Relaxed structures: P4/mbm Ta3B2(100) on Imma SiB3(100)

4 cells of Ta3B2(100) on 1 of SiB3(100), with [010] along [001]; the film is strained by +0.5% and −4.4% in the plane and +1.0% along its normal. The learned potential PET-MAD placed the film on the substrate, for up to three pairs of terminations. DFT then relaxed up to 6 Å on each side of the interface, with the rest of the substrate held and the rest of the film rigid, and the same atoms of each slab alone.

The interface (176 B, 48 Si and 48 Ta atoms), relaxed in r2SCAN+rVV10:
272
Lattice="6.1996 0 0 0 12.5422 0 0 0 50.4" pbc="T T F"
Si 5.349 9.391 6.95
Si 0.878 3.12 6.964
B 5.392 0.054 7.433
B 5.416 6.2 7.43
B 0.81 6.325 7.439
B 0.786 12.472 7.434
B 0.09 1.461 7.822
B 0.117 4.791 7.833
B 6.113 7.732 7.823
B 6.087 11.064 7.831
B 1.468 0.83 8.728
B 4.787 1.018 8.707
Si 3.071 1.993 8.731
B 4.809 5.244 8.709
B 1.488 5.439 8.74
B 4.734 7.1 8.726
B 1.415 7.292 8.71
Si 3.13 8.266 8.725
B 1.392 11.515 8.711
B 4.713 11.708 8.734
Si 3.091 4.279 8.754
Si 3.109 10.549 8.752
B 0.035 1.424 9.657
B 0.052 4.848 9.665
B 6.164 7.695 9.657
B 6.149 11.119 9.663
B 5.236 0.046 10.172
B 5.247 6.225 10.171
B 0.963 6.318 10.174
B 0.952 12.495 10.171
Si 0.398 3.131 10.706
Si 5.808 9.403 10.706
Si 2.701 3.131 11.001
Si 3.504 9.402 10.999
B 4.063 0.028 11.435
B 4.067 6.243 11.434
B 2.137 6.299 11.436
B 2.132 12.514 11.434
B 3.08 1.409 11.98
B 3.081 4.861 11.979
B 3.12 7.68 11.98
B 3.12 11.132 11.979
B 1.681 0.869 12.896
B 4.488 0.934 12.896
Si 6.184 1.94 12.896
Si 6.184 4.332 12.896
B 4.488 5.337 12.896
B 1.681 5.402 12.896
B 4.519 7.14 12.896
B 1.712 7.205 12.896
Si 0.016 8.211 12.896
Si 0.016 10.603 12.896
B 1.712 11.608 12.896
B 4.519 11.673 12.896
B 3.084 1.414 13.822
B 3.084 4.857 13.822
B 3.116 7.685 13.822
B 3.116 11.128 13.822
B 4.062 0.02 14.359
B 2.137 6.291 14.359
B 4.062 6.251 14.359
B 2.137 12.522 14.359
Si 2.706 3.136 14.832
Si 3.494 9.407 14.832
Si 0.394 3.136 15.136
Si 5.806 9.407 15.136
B 5.237 0.02 15.609
B 0.963 6.291 15.609
B 5.237 6.251 15.609
B 0.963 12.522 15.609
B 0.016 1.414 16.146
B 0.016 4.857 16.146
B 6.184 7.685 16.146
B 6.184 11.128 16.146
B 1.419 0.869 17.072
B 4.812 0.934 17.072
Si 3.116 1.94 17.072
Si 3.116 4.332 17.072
B 4.812 5.337 17.072
B 1.419 5.402 17.072
B 4.781 7.14 17.072
B 1.388 7.205 17.072
Si 3.084 8.211 17.072
Si 3.084 10.603 17.072
B 1.388 11.608 17.072
B 4.781 11.673 17.072
B 0.016 1.414 17.999
B 0.016 4.857 17.999
B 6.184 7.685 17.999
B 6.184 11.128 17.999
B 5.237 0.02 18.535
B 0.963 6.291 18.535
B 5.237 6.251 18.535
B 0.963 12.522 18.535
Si 0.394 3.136 19.008
Si 5.806 9.407 19.008
Si 2.706 3.136 19.313
Si 3.494 9.407 19.313
B 4.062 0.02 19.786
B 2.137 6.291 19.786
B 4.062 6.251 19.786
B 2.137 12.522 19.786
B 3.084 1.414 20.322
B 3.084 4.857 20.322
B 3.116 7.685 20.322
B 3.116 11.128 20.322
B 1.681 0.869 21.249
B 4.488 0.934 21.249
Si 6.184 1.94 21.249
Si 6.184 4.332 21.249
B 4.488 5.337 21.249
B 1.681 5.402 21.249
B 4.519 7.14 21.249
B 1.712 7.205 21.249
Si 0.016 8.211 21.249
Si 0.016 10.603 21.249
B 1.712 11.608 21.249
B 4.519 11.673 21.249
B 3.084 1.414 22.175
B 3.084 4.857 22.175
B 3.116 7.685 22.175
B 3.116 11.128 22.175
B 4.062 0.02 22.712
B 2.137 6.291 22.712
B 4.062 6.251 22.712
B 2.137 12.522 22.712
Si 2.706 3.136 23.185
Si 3.494 9.407 23.185
Si 0.394 3.136 23.489
Si 5.806 9.407 23.489
B 5.237 0.02 23.962
B 0.963 6.291 23.962
B 5.237 6.251 23.962
B 0.963 12.522 23.962
B 0.016 1.414 24.499
B 0.016 4.857 24.499
B 6.184 7.685 24.499
B 6.184 11.128 24.499
B 1.419 0.869 25.425
B 4.812 0.934 25.425
Si 3.116 1.94 25.425
Si 3.116 4.332 25.425
B 4.812 5.337 25.425
B 1.419 5.402 25.425
B 4.781 7.14 25.425
B 1.388 7.205 25.425
Si 3.084 8.211 25.425
Si 3.084 10.603 25.425
B 1.388 11.608 25.425
B 4.781 11.673 25.425
B 0.021 1.425 26.343
B 0.021 4.847 26.344
B 6.186 7.694 26.344
B 6.186 11.119 26.345
B 5.256 0.02 26.897
B 0.968 6.29 26.881
B 5.256 6.252 26.897
B 0.968 12.524 26.881
Si 0.361 3.136 27.368
Si 5.844 9.407 27.368
Si 2.691 3.136 27.672
Si 3.525 9.407 27.664
B 2.152 6.289 28.13
B 2.152 12.525 28.13
B 4.096 0.019 28.173
B 4.096 6.253 28.173
B 3.094 1.414 28.667
B 3.094 4.858 28.668
B 3.12 7.686 28.663
B 3.12 11.129 28.663
B 1.66 0.86 29.583
B 4.528 0.909 29.643
B 1.66 5.413 29.584
B 4.528 5.364 29.643
B 4.548 7.135 29.649
B 1.682 7.184 29.571
B 1.682 11.631 29.572
B 4.548 11.681 29.649
Si 0.001 1.968 29.682
Si 0.001 4.305 29.683
Si 0.01 8.239 29.682
Si 0.01 10.577 29.683
B 3.07 1.417 30.461
B 3.069 4.857 30.461
B 3.1 7.694 30.456
B 3.1 11.121 30.457
B 2.217 6.289 31.066
B 2.217 12.526 31.066
B 3.907 0.008 31.164
B 3.907 6.265 31.164
Si 3.449 3.137 31.306
Si 3.507 9.408 31.3
Ta 0.017 0.008 31.606
Ta 0.017 6.267 31.606
Ta 0.276 3.136 32.01
Ta 0.272 9.408 32.009
B 4.361 0.004 32.863
B 4.361 6.27 32.863
B 4.309 3.137 33.02
B 4.315 9.408 33.032
Ta 2.396 1.541 33.13
Ta 2.396 4.733 33.13
Ta 2.4 7.816 33.125
Ta 2.401 10.999 33.125
Ta 5.632 1.556 34.095
Ta 5.632 4.718 34.095
Ta 5.635 7.825 34.096
Ta 5.635 10.99 34.096
B 1.178 0.001 34.526
B 1.184 3.137 34.462
B 1.178 6.272 34.526
B 1.187 9.408 34.462
Ta 3.56 0 35.139
Ta 3.56 6.273 35.139
Ta 3.558 3.137 35.192
Ta 3.559 9.408 35.195
B 6.011 0.002 35.855
B 5.999 3.137 35.864
B 6.011 6.272 35.855
B 5.999 9.408 35.864
Ta 1.58 1.571 36.294
Ta 1.58 4.703 36.294
Ta 1.58 7.842 36.294
Ta 1.58 10.974 36.294
Ta 4.676 1.566 37.183
Ta 4.676 4.708 37.183
Ta 4.677 7.837 37.183
Ta 4.677 10.979 37.183
B 2.903 0.001 37.622
B 2.903 3.136 37.622
B 2.903 6.272 37.622
B 2.903 9.407 37.622
Ta 0.478 0.001 38.3
Ta 0.478 3.137 38.3
Ta 0.478 6.272 38.3
Ta 0.478 9.408 38.3
B 4.255 0.003 38.962
B 4.255 3.138 38.962
B 4.255 6.274 38.962
B 4.255 9.409 38.962
Ta 2.465 1.569 39.41
Ta 2.465 4.705 39.41
Ta 2.465 7.84 39.41
Ta 2.465 10.976 39.41
Ta 5.587 1.568 40.287
Ta 5.587 4.704 40.287
Ta 5.587 7.839 40.287
Ta 5.587 10.975 40.287
B 1.157 0.001 40.782
B 1.157 3.136 40.782
B 1.157 6.272 40.782
B 1.157 9.407 40.782
Ta 3.581 0.001 41.373
Ta 3.581 3.137 41.373
Ta 3.581 6.272 41.373
Ta 3.581 9.408 41.373
B 5.963 3.134 42.06
B 5.963 6.27 42.06
B 5.963 9.405 42.06
B 5.963 12.541 42.06
Ta 1.543 1.569 42.601
Ta 1.543 4.705 42.601
Ta 1.543 7.841 42.601
Ta 1.543 10.976 42.601
Ta 4.633 1.569 43.37
Ta 4.633 4.704 43.37
Ta 4.633 7.84 43.37
Ta 4.633 10.975 43.37
B 2.977 0.001 43.573
B 2.977 3.136 43.573
B 2.977 6.272 43.573
B 2.977 9.407 43.573

The strained slab of P4/mbm Ta3B2(100) alone (32 B and 48 Ta atoms), relaxed in r2SCAN+rVV10:
80
Lattice="6.1996 0 0 0 12.5422 0 0 0 25.6" pbc="T T F"
Ta 0.398 0.009 7.019
Ta 0.4 3.136 7.02
Ta 0.399 6.28 7.019
Ta 0.399 9.407 7.019
B 4.427 0.004 7.885
B 4.427 3.142 7.885
B 4.427 6.275 7.885
B 4.427 9.413 7.885
Ta 2.608 1.573 8.078
Ta 2.606 4.708 8.079
Ta 2.608 7.844 8.078
Ta 2.606 10.979 8.079
Ta 5.722 1.573 9.074
Ta 5.723 4.708 9.073
Ta 5.722 7.844 9.074
Ta 5.723 10.979 9.073
B 1.303 0.005 9.378
B 1.303 3.14 9.378
B 1.303 6.276 9.378
B 1.303 9.411 9.378
Ta 3.66 0.005 10.146
Ta 3.66 3.141 10.146
Ta 3.66 6.276 10.146
Ta 3.66 9.412 10.146
B 6.095 0.005 10.852
B 6.095 3.141 10.852
B 6.095 6.276 10.852
B 6.095 9.412 10.852
Ta 1.677 1.573 11.238
Ta 1.677 4.708 11.238
Ta 1.677 7.844 11.238
Ta 1.677 10.979 11.238
Ta 4.779 1.573 12.157
Ta 4.779 4.709 12.156
Ta 4.779 7.844 12.157
Ta 4.779 10.98 12.157
B 3.006 0.004 12.592
B 3.006 3.14 12.592
B 3.006 6.276 12.592
B 3.006 9.411 12.592
Ta 0.581 0.005 13.269
Ta 0.581 3.141 13.269
Ta 0.581 6.276 13.269
Ta 0.581 9.412 13.269
B 4.358 0.007 13.931
B 4.358 3.142 13.931
B 4.358 6.278 13.931
B 4.358 9.413 13.931
Ta 2.568 1.573 14.379
Ta 2.568 4.709 14.379
Ta 2.568 7.844 14.379
Ta 2.568 10.98 14.379
Ta 5.69 1.572 15.257
Ta 5.69 4.708 15.257
Ta 5.69 7.843 15.257
Ta 5.69 10.979 15.257
B 1.259 0.005 15.752
B 1.259 3.14 15.752
B 1.259 6.276 15.752
B 1.259 9.411 15.752
Ta 3.684 0.005 16.342
Ta 3.684 3.141 16.342
Ta 3.684 6.276 16.342
Ta 3.684 9.412 16.342
B 6.066 0.002 17.029
B 6.066 3.138 17.029
B 6.066 6.273 17.029
B 6.066 9.409 17.029
Ta 1.646 1.573 17.571
Ta 1.646 4.709 17.571
Ta 1.646 7.844 17.571
Ta 1.646 10.98 17.571
Ta 4.736 1.572 18.339
Ta 4.736 4.708 18.339
Ta 4.736 7.843 18.339
Ta 4.736 10.979 18.339
B 3.08 0.004 18.542
B 3.08 3.14 18.542
B 3.08 6.276 18.542
B 3.08 9.411 18.542

The interface (176 B, 48 Si and 48 Ta atoms), relaxed in r2SCAN+rVV10:
272
Lattice="6.1996 0 0 0 12.5422 0 0 0 50.4" pbc="T T F"
Si 0.878 3.12 7.066
Si 5.349 9.391 7.052
B 5.392 0.054 7.535
B 5.416 6.2 7.532
B 0.81 6.325 7.541
B 0.786 12.472 7.536
B 0.09 1.461 7.924
B 0.117 4.791 7.935
B 6.113 7.732 7.925
B 6.087 11.064 7.933
B 1.468 0.83 8.83
B 4.787 1.018 8.809
Si 3.071 1.993 8.833
B 4.809 5.244 8.812
B 1.488 5.439 8.842
B 4.734 7.1 8.828
B 1.415 7.292 8.812
Si 3.13 8.266 8.827
B 1.392 11.515 8.813
B 4.713 11.708 8.836
Si 3.091 4.279 8.855
Si 3.109 10.549 8.854
B 0.035 1.424 9.759
B 0.052 4.848 9.766
B 6.164 7.695 9.759
B 6.149 11.119 9.765
B 5.236 0.046 10.274
B 5.247 6.225 10.273
B 0.963 6.318 10.276
B 0.952 12.495 10.273
Si 0.398 3.131 10.808
Si 5.808 9.403 10.808
Si 2.701 3.131 11.103
Si 3.504 9.402 11.101
B 4.063 0.028 11.537
B 4.067 6.243 11.536
B 2.137 6.299 11.538
B 2.132 12.514 11.536
B 3.08 1.409 12.082
B 3.081 4.861 12.081
B 3.12 7.68 12.082
B 3.12 11.132 12.081
B 1.681 0.869 12.998
B 4.488 0.934 12.998
Si 6.184 1.94 12.998
Si 6.184 4.332 12.998
B 4.488 5.337 12.998
B 1.681 5.402 12.998
B 4.519 7.14 12.998
B 1.712 7.205 12.998
Si 0.016 8.211 12.998
Si 0.016 10.603 12.998
B 1.712 11.608 12.998
B 4.519 11.673 12.998
B 3.084 1.414 13.924
B 3.084 4.857 13.924
B 3.116 7.685 13.924
B 3.116 11.128 13.924
B 4.062 0.02 14.461
B 2.137 6.291 14.461
B 4.062 6.251 14.461
B 2.137 12.522 14.461
Si 2.706 3.136 14.934
Si 3.494 9.407 14.934
Si 0.394 3.136 15.238
Si 5.806 9.407 15.238
B 5.237 0.02 15.712
B 0.963 6.291 15.712
B 5.237 6.251 15.712
B 0.963 12.522 15.712
B 0.016 1.414 16.248
B 0.016 4.857 16.248
B 6.184 7.685 16.248
B 6.184 11.128 16.248
B 1.419 0.869 17.174
B 4.812 0.934 17.174
Si 3.116 1.94 17.174
Si 3.116 4.332 17.174
B 4.812 5.337 17.174
B 1.419 5.402 17.174
B 4.781 7.14 17.174
B 1.388 7.205 17.174
Si 3.084 8.211 17.174
Si 3.084 10.603 17.174
B 1.388 11.608 17.174
B 4.781 11.673 17.174
B 0.016 1.414 18.101
B 0.016 4.857 18.101
B 6.184 7.685 18.101
B 6.184 11.128 18.101
B 5.237 0.02 18.637
B 0.963 6.291 18.637
B 5.237 6.251 18.637
B 0.963 12.522 18.637
Si 0.394 3.136 19.11
Si 5.806 9.407 19.11
Si 2.706 3.136 19.415
Si 3.494 9.407 19.415
B 4.062 0.02 19.888
B 2.137 6.291 19.888
B 4.062 6.251 19.888
B 2.137 12.522 19.888
B 3.084 1.414 20.424
B 3.084 4.857 20.424
B 3.116 7.685 20.424
B 3.116 11.128 20.424
B 1.681 0.869 21.351
B 4.488 0.934 21.351
Si 6.184 1.94 21.351
Si 6.184 4.332 21.351
B 4.488 5.337 21.351
B 1.681 5.402 21.351
B 4.519 7.14 21.351
B 1.712 7.205 21.351
Si 0.016 8.211 21.351
Si 0.016 10.603 21.351
B 1.712 11.608 21.351
B 4.519 11.673 21.351
B 3.084 1.414 22.277
B 3.084 4.857 22.277
B 3.116 7.685 22.277
B 3.116 11.128 22.277
B 4.062 0.02 22.814
B 2.137 6.291 22.814
B 4.062 6.251 22.814
B 2.137 12.522 22.814
Si 2.706 3.136 23.287
Si 3.494 9.407 23.287
Si 0.394 3.136 23.591
Si 5.806 9.407 23.591
B 5.237 0.02 24.064
B 0.963 6.291 24.064
B 5.237 6.251 24.064
B 0.963 12.522 24.064
B 0.016 1.414 24.601
B 0.016 4.857 24.601
B 6.184 7.685 24.601
B 6.184 11.128 24.601
B 1.419 0.869 25.527
B 4.812 0.934 25.527
Si 3.116 1.94 25.527
Si 3.116 4.332 25.527
B 4.812 5.337 25.527
B 1.419 5.402 25.527
B 4.781 7.14 25.527
B 1.388 7.205 25.527
Si 3.084 8.211 25.527
Si 3.084 10.603 25.527
B 1.388 11.608 25.527
B 4.781 11.673 25.527
B 0.015 1.424 26.45
B 0.024 4.847 26.45
B 6.184 11.119 26.449
B 6.185 7.697 26.451
B 5.25 0.021 26.995
B 0.965 6.3 26.985
B 5.254 6.255 26.996
B 0.961 12.533 26.983
Si 0.35 3.129 27.485
Si 5.846 9.405 27.486
Si 2.676 3.098 27.768
Si 3.523 9.374 27.772
B 2.144 6.286 28.238
B 2.141 12.52 28.235
B 4.088 0.008 28.272
B 4.09 6.243 28.272
B 3.053 4.843 28.704
B 3.077 11.108 28.706
B 3.113 1.401 28.819
B 3.143 7.671 28.827
B 1.684 0.844 29.705
B 4.474 5.26 29.653
B 1.648 5.369 29.67
B 1.708 7.162 29.7
B 1.671 11.592 29.657
B 4.497 11.582 29.668
B 4.547 0.838 29.78
Si 6.174 4.268 29.758
B 4.575 7.055 29.797
Si 6.188 10.544 29.768
Si 0.03 1.927 29.888
Si 0.044 8.201 29.886
B 3.051 4.756 30.522
B 3.08 11.03 30.523
B 3.109 1.348 30.648
B 3.139 7.617 30.652
B 3.968 6.056 31.211
B 2.216 6.254 31.159
B 3.965 12.361 31.212
B 2.216 12.503 31.158
Si 3.63 3.138 31.622
Si 3.645 9.413 31.626
Ta 6.159 0.116 32.1
Ta 6.157 6.391 32.093
Ta 0.017 3.217 32.219
Ta 0.023 9.489 32.224
B 4.636 4.879 32.667
B 4.641 11.145 32.678
B 4.691 1.697 32.804
B 4.693 7.969 32.809
Ta 2.164 1.627 33.081
Ta 2.146 4.813 33.054
Ta 2.168 7.899 33.08
Ta 2.149 11.082 33.061
B 5.966 4.841 33.906
B 5.969 11.11 33.913
B 6.007 1.673 33.965
B 6.011 7.944 33.966
Ta 4.125 3.271 34.349
Ta 4.143 0.128 34.379
Ta 4.142 6.399 34.377
Ta 4.128 9.542 34.353
Ta 1.079 0.116 35.206
Ta 1.08 3.257 35.216
Ta 1.079 6.387 35.205
Ta 1.082 9.527 35.219
B 2.826 1.696 35.644
B 2.831 4.826 35.65
B 2.827 7.967 35.644
B 2.831 11.097 35.651
Ta 5.269 4.829 36.342
Ta 5.27 11.1 36.344
Ta 5.265 1.696 36.351
Ta 5.266 7.966 36.352
B 1.484 1.69 36.992
B 1.481 4.827 36.997
B 1.484 7.96 36.992
B 1.481 11.097 36.998
Ta 3.263 0.124 37.443
Ta 3.263 3.259 37.443
Ta 3.263 6.395 37.443
Ta 3.263 9.53 37.443
Ta 0.164 0.123 38.341
Ta 0.164 3.258 38.341
Ta 0.164 6.394 38.341
Ta 0.164 9.53 38.341
B 4.585 1.691 38.779
B 4.585 4.827 38.779
B 4.585 7.962 38.779
B 4.585 11.098 38.779
Ta 2.172 1.691 39.436
Ta 2.172 4.827 39.436
Ta 2.172 7.962 39.436
Ta 2.172 11.098 39.436
B 5.933 1.692 40.117
B 5.933 4.827 40.117
B 5.933 7.963 40.117
B 5.933 11.098 40.117
Ta 4.177 0.122 40.565
Ta 4.177 3.258 40.565
Ta 4.177 6.393 40.565
Ta 4.177 9.529 40.565
Ta 1.047 0.122 41.402
Ta 1.047 3.258 41.402
Ta 1.047 6.394 41.402
Ta 1.047 9.529 41.402
B 2.906 1.691 41.815
B 2.906 4.826 41.815
B 2.906 7.962 41.815
B 2.906 11.097 41.815
Ta 5.272 1.689 42.709
Ta 5.272 4.824 42.709
Ta 5.272 7.96 42.709
Ta 5.272 11.095 42.709
B 1.557 1.69 43.003
B 1.557 4.826 43.003
B 1.557 7.961 43.003
B 1.557 11.097 43.003
Ta 3.075 0.123 43.505
Ta 3.075 3.259 43.505
Ta 3.075 6.394 43.505
Ta 3.075 9.53 43.505

The strained slab of P4/mbm Ta3B2(100) alone (32 B and 48 Ta atoms), relaxed in r2SCAN+rVV10:
80
Lattice="6.1996 0 0 0 12.5422 0 0 0 25.6" pbc="T T F"
Ta 0.105 0.126 7.147
Ta 0.105 3.261 7.147
Ta 0.105 6.397 7.147
Ta 0.105 9.532 7.147
B 4.785 1.693 7.647
B 4.785 4.829 7.647
B 4.785 7.964 7.647
B 4.785 11.1 7.647
Ta 2.279 1.693 7.971
Ta 2.279 4.829 7.971
Ta 2.279 7.964 7.971
Ta 2.279 11.1 7.971
B 6.105 1.693 8.862
B 6.105 4.829 8.862
B 6.105 7.964 8.862
B 6.105 11.1 8.862
Ta 4.226 0.126 9.258
Ta 4.226 3.261 9.258
Ta 4.226 6.397 9.258
Ta 4.226 9.532 9.258
Ta 1.182 0.126 10.114
Ta 1.182 3.261 10.114
Ta 1.182 6.397 10.114
Ta 1.182 9.532 10.114
B 2.926 1.693 10.557
B 2.926 4.829 10.557
B 2.926 7.965 10.557
B 2.926 11.1 10.557
Ta 5.365 1.693 11.241
Ta 5.365 4.829 11.241
Ta 5.365 7.964 11.241
Ta 5.365 11.1 11.241
B 1.585 1.693 11.903
B 1.585 4.829 11.903
B 1.585 7.964 11.903
B 1.585 11.1 11.903
Ta 3.36 0.126 12.351
Ta 3.36 3.261 12.351
Ta 3.36 6.397 12.351
Ta 3.36 9.533 12.351
Ta 0.261 0.125 13.25
Ta 0.261 3.26 13.25
Ta 0.261 6.396 13.25
Ta 0.261 9.531 13.25
B 4.683 1.693 13.688
B 4.683 4.829 13.688
B 4.683 7.964 13.688
B 4.683 11.1 13.688
Ta 2.27 1.693 14.345
Ta 2.27 4.829 14.345
Ta 2.27 7.964 14.345
Ta 2.27 11.1 14.345
B 6.03 1.694 15.026
B 6.03 4.829 15.026
B 6.03 7.965 15.026
B 6.03 11.1 15.026
Ta 4.274 0.124 15.474
Ta 4.274 3.26 15.474
Ta 4.274 6.395 15.474
Ta 4.274 9.531 15.474
Ta 1.144 0.125 16.31
Ta 1.144 3.26 16.31
Ta 1.144 6.396 16.31
Ta 1.144 9.531 16.31
B 3.004 1.693 16.724
B 3.004 4.828 16.724
B 3.004 7.964 16.724
B 3.004 11.099 16.724
Ta 5.369 1.691 17.617
Ta 5.369 4.826 17.617
Ta 5.369 7.962 17.617
Ta 5.369 11.097 17.617
B 1.654 1.692 17.912
B 1.654 4.828 17.912
B 1.654 7.963 17.912
B 1.654 11.099 17.912
Ta 3.172 0.125 18.413
Ta 3.172 3.261 18.413
Ta 3.172 6.396 18.413
Ta 3.172 9.532 18.413

The interface (176 B, 48 Si and 48 Ta atoms), relaxed in r2SCAN+rVV10:
272
Lattice="6.1996 0 0 0 12.5422 0 0 0 50.4" pbc="T T F"
Si 5.349 9.391 6.947
Si 0.878 3.12 6.962
B 5.392 0.054 7.43
B 5.416 6.2 7.428
B 0.81 6.325 7.436
B 0.786 12.472 7.431
B 0.09 1.461 7.819
B 0.117 4.791 7.83
B 6.113 7.732 7.821
B 6.087 11.064 7.828
B 1.468 0.83 8.725
B 4.787 1.018 8.704
Si 3.071 1.993 8.728
B 4.809 5.244 8.707
B 1.488 5.439 8.737
B 4.734 7.1 8.723
B 1.415 7.292 8.707
Si 3.13 8.266 8.722
Si 3.109 10.549 8.749
B 1.392 11.515 8.708
B 4.713 11.708 8.732
Si 3.091 4.279 8.751
B 0.035 1.424 9.654
B 0.052 4.848 9.662
B 6.164 7.695 9.655
B 6.149 11.119 9.66
B 5.236 0.046 10.17
B 5.247 6.225 10.168
B 0.963 6.318 10.171
B 0.952 12.495 10.169
Si 0.398 3.131 10.703
Si 5.808 9.403 10.703
Si 2.701 3.131 10.998
Si 3.504 9.402 10.996
B 4.063 0.028 11.432
B 4.067 6.243 11.431
B 2.137 6.299 11.433
B 2.132 12.514 11.431
B 3.08 1.409 11.977
B 3.081 4.861 11.977
B 3.12 7.68 11.977
B 3.12 11.132 11.976
B 1.681 0.869 12.893
B 4.488 0.934 12.893
Si 6.184 1.94 12.893
Si 6.184 4.332 12.893
B 4.488 5.337 12.893
B 1.681 5.402 12.893
B 4.519 7.14 12.893
B 1.712 7.205 12.893
Si 0.016 8.211 12.893
Si 0.016 10.603 12.893
B 1.712 11.608 12.893
B 4.519 11.673 12.893
B 3.084 1.414 13.82
B 3.084 4.857 13.82
B 3.116 7.685 13.82
B 3.116 11.128 13.82
B 4.062 0.02 14.356
B 2.137 6.291 14.356
B 4.062 6.251 14.356
B 2.137 12.522 14.356
Si 2.706 3.136 14.829
Si 3.494 9.407 14.829
Si 0.394 3.136 15.134
Si 5.806 9.407 15.134
B 5.237 0.02 15.607
B 0.963 6.291 15.607
B 5.237 6.251 15.607
B 0.963 12.522 15.607
B 0.016 1.414 16.143
B 0.016 4.857 16.143
B 6.184 7.685 16.143
B 6.184 11.128 16.143
B 1.419 0.869 17.07
B 4.812 0.934 17.07
Si 3.116 1.94 17.07
Si 3.116 4.332 17.07
B 4.812 5.337 17.07
B 1.419 5.402 17.07
B 4.781 7.14 17.07
B 1.388 7.205 17.07
Si 3.084 8.211 17.07
Si 3.084 10.603 17.07
B 1.388 11.608 17.07
B 4.781 11.673 17.07
B 0.016 1.414 17.996
B 0.016 4.857 17.996
B 6.184 7.685 17.996
B 6.184 11.128 17.996
B 5.237 0.02 18.533
B 0.963 6.291 18.533
B 5.237 6.251 18.533
B 0.963 12.522 18.533
Si 0.394 3.136 19.006
Si 5.806 9.407 19.006
Si 2.706 3.136 19.31
Si 3.494 9.407 19.31
B 4.062 0.02 19.783
B 2.137 6.291 19.783
B 4.062 6.251 19.783
B 2.137 12.522 19.783
B 3.084 1.414 20.32
B 3.084 4.857 20.32
B 3.116 7.685 20.32
B 3.116 11.128 20.32
B 1.681 0.869 21.246
B 4.488 0.934 21.246
Si 6.184 1.94 21.246
Si 6.184 4.332 21.246
B 4.488 5.337 21.246
B 1.681 5.402 21.246
B 4.519 7.14 21.246
B 1.712 7.205 21.246
Si 0.016 8.211 21.246
Si 0.016 10.603 21.246
B 1.712 11.608 21.246
B 4.519 11.673 21.246
B 3.084 1.414 22.172
B 3.084 4.857 22.172
B 3.116 7.685 22.172
B 3.116 11.128 22.172
B 4.062 0.02 22.709
B 2.137 6.291 22.709
B 4.062 6.251 22.709
B 2.137 12.522 22.709
Si 2.706 3.136 23.182
Si 3.494 9.407 23.182
Si 0.394 3.136 23.486
Si 5.806 9.407 23.486
B 5.237 0.02 23.959
B 0.963 6.291 23.959
B 5.237 6.251 23.959
B 0.963 12.522 23.959
B 0.016 1.414 24.496
B 0.016 4.857 24.496
B 6.184 7.685 24.496
B 6.184 11.128 24.496
B 1.419 0.869 25.422
B 4.812 0.934 25.422
Si 3.116 1.94 25.422
Si 3.116 4.332 25.422
B 4.812 5.337 25.422
B 1.419 5.402 25.422
B 4.781 7.14 25.422
B 1.388 7.205 25.422
Si 3.084 8.211 25.422
Si 3.084 10.603 25.422
B 1.388 11.608 25.422
B 4.781 11.673 25.422
B 0.018 1.424 26.351
B 0.017 4.847 26.351
B 6.188 7.695 26.355
B 6.188 11.118 26.356
B 5.264 0.018 26.892
B 0.967 6.289 26.861
B 5.264 6.253 26.892
B 0.967 12.524 26.861
Si 0.339 3.136 27.386
Si 5.825 9.407 27.395
Si 3.512 9.407 27.646
Si 2.673 3.136 27.655
B 2.164 6.287 28.079
B 2.164 12.528 28.079
B 4.107 0.016 28.153
B 4.107 6.256 28.153
B 3.086 1.42 28.645
B 3.086 4.852 28.646
B 3.101 7.693 28.643
B 3.101 11.121 28.644
B 1.614 0.863 29.466
B 1.614 5.41 29.466
B 1.629 7.176 29.462
B 1.629 11.64 29.462
B 4.452 0.922 29.654
B 4.452 5.351 29.654
B 4.465 7.158 29.656
B 4.465 11.657 29.656
Si 0.019 1.941 29.829
Si 0.019 4.333 29.832
Si 0.023 8.214 29.828
Si 0.023 10.602 29.83
B 2.955 1.406 30.475
B 2.955 4.867 30.476
B 2.976 7.679 30.474
B 2.976 11.137 30.475
B 3.788 0.008 31.01
B 1.941 6.283 30.959
B 3.788 6.266 31.01
B 1.941 12.533 30.959
Si 2.974 3.136 31.441
Si 2.99 9.408 31.444
B 0.377 3.136 31.59
B 0.372 9.408 31.593
B 0.554 0 32.044
B 0.554 6.273 32.044
Ta 4.945 1.533 32.214
Ta 4.944 4.74 32.215
Ta 4.948 7.798 32.21
Ta 4.947 11.018 32.21
Ta 1.919 1.519 33.133
Ta 1.919 4.754 33.133
Ta 1.92 7.79 33.131
Ta 1.92 11.025 33.131
B 3.682 3.136 33.539
B 3.686 9.408 33.535
B 3.657 0.002 33.649
B 3.656 6.271 33.649
Ta 6.091 3.137 34.164
Ta 6.093 9.408 34.162
Ta 6.074 0.002 34.257
Ta 6.074 6.272 34.257
B 2.307 0.001 34.935
B 2.286 3.137 34.871
B 2.307 6.272 34.935
B 2.287 9.408 34.871
Ta 4.072 1.574 35.342
Ta 4.072 4.699 35.342
Ta 4.073 7.845 35.34
Ta 4.073 10.97 35.34
Ta 0.977 1.574 36.225
Ta 0.977 4.699 36.225
Ta 0.977 7.846 36.225
Ta 0.977 10.97 36.225
B 5.394 0.001 36.675
B 5.404 3.136 36.658
B 5.394 6.272 36.675
B 5.404 9.408 36.657
Ta 2.972 0 37.348
Ta 2.972 3.136 37.348
Ta 2.972 6.271 37.348
Ta 2.972 9.407 37.348
B 0.547 0.004 38.025
B 0.547 3.14 38.025
B 0.547 6.275 38.025
B 0.547 9.411 38.025
Ta 4.972 1.568 38.446
Ta 4.972 4.704 38.446
Ta 4.972 7.84 38.446
Ta 4.972 10.975 38.446
Ta 1.865 1.569 39.348
Ta 1.865 4.704 39.348
Ta 1.865 7.84 39.348
Ta 1.865 10.976 39.348
B 3.638 0.001 39.758
B 3.638 3.136 39.758
B 3.638 6.272 39.758
B 3.638 9.407 39.758
Ta 6.082 0 40.459
Ta 6.082 3.136 40.459
Ta 6.082 6.271 40.459
Ta 6.082 9.407 40.459
B 2.248 -0.001 41.183
B 2.248 3.135 41.183
B 2.248 6.27 41.183
B 2.248 9.406 41.183
Ta 4.013 1.567 41.525
Ta 4.013 4.702 41.525
Ta 4.013 7.838 41.525
Ta 4.013 10.973 41.525
Ta 0.939 1.568 42.489
Ta 0.939 4.703 42.489
Ta 0.939 7.839 42.489
Ta 0.939 10.975 42.489
B 5.32 0.001 42.688
B 5.32 3.136 42.688
B 5.32 6.272 42.688
B 5.32 9.407 42.688
Ta 3.143 0.002 43.553
Ta 3.143 3.137 43.553
Ta 3.143 6.273 43.553
Ta 3.143 9.408 43.553
